Relaxed crystal structures

YGeTe (P4/nmm), relaxed in optB86b-vdW:
{"group": "P4/nmm", "origin": 2, "cell": {"a": 4.025, "c": 9.235}, "sites": [["Ge", "2a", 0.75, 0.25, 0], ["Y", "2c", 0.25, 0.25, 0.2582], ["Te", "2c", 0.25, 0.25, 0.6248]]}

LaGeBi2 (Pmma), relaxed in optB86b-vdW:
{"group": "Pmma", "cell": {"a": 4.197, "b": 4.478, "c": 12.864}, "sites": [["Ge", "2e", 0.25, 0, 0.0632], ["La", "2f", 0.25, 0.5, 0.8675], ["Bi", "2f", 0.25, 0.5, 0.3852], ["Bi", "2e", 0.25, 0, 0.6763]]}

Ga7Ge9Te8 (R3m), relaxed in optB86b-vdW:
{"group": "R3m", "cell": {"a": 8.184, "c": 35.016}, "sites": [["Ge", "3a", 0, 0, 0.251], ["Ga", "9b", 0.5007, 0.4993, 0.2537], ["Ga", "3a", 0, 0, 0.7499], ["Ga", "9b", 0.4998, 0.5002, 0.7503], ["Ge", "3a", 0, 0, 0.3241], ["Ge", "9b", 0.4999, 0.5001, 0.3237], ["Ge", "3a", 0, 0, 0.6798], ["Ge", "9b", 0.4995, 0.5005, 0.68], ["Te", "3a", 0, 0, 0.1207], ["Te", "9b", 0.5002, 0.4998, 0.12], ["Te", "3a", 0, 0, 0.8831], ["Te", "9b", 0.5056, 0.4944, 0.8818]]}

Ga7Ge9Te8 (R3m), relaxed in LDA:
{"group": "R3m", "cell": {"a": 8.036, "c": 34.162}, "sites": [["Ge", "3a", 0, 0, 0.251], ["Ga", "9b", 0.5008, 0.4992, 0.2533], ["Ga", "3a", 0, 0, 0.7507], ["Ga", "9b", 0.5, 0.5, 0.7511], ["Ge", "3a", 0, 0, 0.3244], ["Ge", "9b", 0.4999, 0.5001, 0.3238], ["Ge", "3a", 0, 0, 0.6803], ["Ge", "9b", 0.4994, 0.5006, 0.6804], ["Te", "3a", 0, 0, 0.1215], ["Te", "9b", 0.5003, 0.4997, 0.1209], ["Te", "3a", 0, 0, 0.8827], ["Te", "9b", 0.5055, 0.4945, 0.8814]]}

Al7Ge9Te8 (R3m), relaxed in optB86b-vdW:
{"group": "R3m", "cell": {"a": 8.168, "c": 35.513}, "sites": [["Ge", "3a", 0, 0, 0.251], ["Al", "9b", 0.4992, 0.5008, 0.2504], ["Al", "3a", 0, 0, 0.7466], ["Al", "9b", 0.4988, 0.5012, 0.7471], ["Ge", "3a", 0, 0, 0.3234], ["Ge", "9b", 0.4994, 0.5006, 0.32], ["Ge", "3a", 0, 0, 0.6772], ["Ge", "9b", 0.4977, 0.5023, 0.6775], ["Te", "3a", 0, 0, 0.1176], ["Te", "9b", 0.5001, 0.4999, 0.1159], ["Te", "3a", 0, 0, 0.8815], ["Te", "9b", 0.5048, 0.4952, 0.8799]]}

Ge4SiSb3 (R3m), relaxed in optB86b-vdW:
{"group": "R3m", "cell": {"a": 8.169, "c": 34.085}, "sites": [["Ge", "3a", 0, 0, 0.247], ["Ge", "9b", 0.5009, 0.4991, 0.2554], ["Ge", "3a", 0, 0, 0.7558], ["Ge", "9b", 0.4988, 0.5012, 0.7581], ["Sb", "3a", 0, 0, 0.3255], ["Si", "9b", 0.499, 0.501, 0.3264], ["Ge", "3a", 0, 0, 0.683], ["Ge", "9b", 0.4882, 0.5118, 0.6853], ["Sb", "3a", 0, 0, 0.1295], ["Sb", "9b", 0.5018, 0.4982, 0.1273], ["Sb", "3a", 0, 0, 0.8844], ["Sb", "9b", 0.5066, 0.4934, 0.8826]]}

Ge2Sb (R-3m), no spin, relaxed in optB86b-vdW:
{"group": "R-3m", "cell": {"a": 4.087, "c": 33.999}, "sites": [["Ge", "6c", 0, 0, 0.249], ["Ge", "6c", 0, 0, 0.3217], ["Sb", "6c", 0, 0, 0.1213]]}

BiGe3Te4 (Pm), relaxed in optB86b-vdW:
{"group": "Pm", "cell": {"a": 11.965, "b": 4.157, "c": 4.635, "beta": 90.15}, "sites": [["Bi", "1a", 0.115, 0, 0.07], ["Ge", "1b", 0.3958, 0.5, 0.6396], ["Ge", "1a", 0.6289, 0, 0.4324], ["Ge", "1b", 0.8779, 0.5, 0.9343], ["Te", "1a", 0.8625, 0, 0.524], ["Te", "1b", 0.1588, 0.5, 0.5647], ["Te", "1a", 0.3729, 0, 0.0506], ["Te", "1b", 0.6467, 0.5, 1.0237]]}

Al7Ge6Si3Te8 (R3m), relaxed in optB86b-vdW:
{"group": "R3m", "cell": {"a": 8.12, "c": 35.233}, "sites": [["Si", "3a", 0, 0, 0.2535], ["Al", "9b", 0.4994, 0.5006, 0.2534], ["Al", "3a", 0, 0, 0.7486], ["Al", "9b", 0.5022, 0.4978, 0.7489], ["Si", "3a", 0, 0, 0.3224], ["Ge", "9b", 0.4974, 0.5026, 0.3232], ["Si", "3a", 0, 0, 0.6794], ["Ge", "9b", 0.5025, 0.4975, 0.6788], ["Te", "3a", 0, 0, 0.1175], ["Te", "9b", 0.5006, 0.4994, 0.1193], ["Te", "3a", 0, 0, 0.884], ["Te", "9b", 0.5015, 0.4985, 0.8832]]}

Al7Ge13Si4Te8 (P3m1), relaxed in optB86b-vdW:
{"group": "P3m1", "cell": {"a": 8.093, "c": 15.026}, "sites": [["Te", "1c", "2/3", "1/3", 0.1139], ["Te", "3d", 0.1675, 0.8325, 0.1106], ["Si", "1a", 0, 0, 0.1979], ["Al", "3d", 0.4988, 0.5012, 0.1979], ["Si", "1a", 0, 0, 0.3591], ["Ge", "3d", 0.4964, 0.5036, 0.3614], ["Si", "1b", "1/3", "2/3", 0.4175], ["Ge", "3d", 0.8352, 0.1648, 0.4122], ["Si", "1b", "1/3", "2/3", 0.5747], ["Ge", "3d", 0.8346, 0.1654, 0.5769], ["Ge", "1c", "2/3", "1/3", 0.6294], ["Ge", "3d", 0.1699, 0.8301, 0.6305], ["Al", "1c", "2/3", "1/3", 0.7941], ["Al", "3d", 0.1684, 0.8316, 0.7948], ["Te", "1a", 0, 0, 0.8781], ["Te", "3d", 0.5005, 0.4995, 0.8824]]}

Al7Ge13Si4Te8 (P3m1), relaxed in optB86b-vdW:
{"group": "P3m1", "cell": {"a": 8.102, "c": 15.616}, "sites": [["Te", "1c", "2/3", "1/3", 0.121], ["Te", "3d", 0.1792, 0.8208, 0.129], ["Ge", "1a", 0, 0, 0.066], ["Al", "3d", 0.506, 0.494, 0.2129], ["Ge", "1a", 0, 0, 0.36], ["Ge", "3d", 0.503, 0.497, 0.3706], ["Ge", "1b", "1/3", "2/3", 0.4161], ["Ge", "3d", 0.8364, 0.1636, 0.4218], ["Si", "1b", "1/3", "2/3", 0.5702], ["Si", "3d", 0.8341, 0.1659, 0.5771], ["Ge", "1c", "2/3", "1/3", 0.6255], ["Ge", "3d", 0.1688, 0.8312, 0.6236], ["Al", "1c", "2/3", "1/3", 0.785], ["Al", "3d", 0.1722, 0.8278, 0.7819], ["Te", "1a", 0, 0, 0.8532], ["Te", "3d", 0.5, 0.5, 0.8698]]}
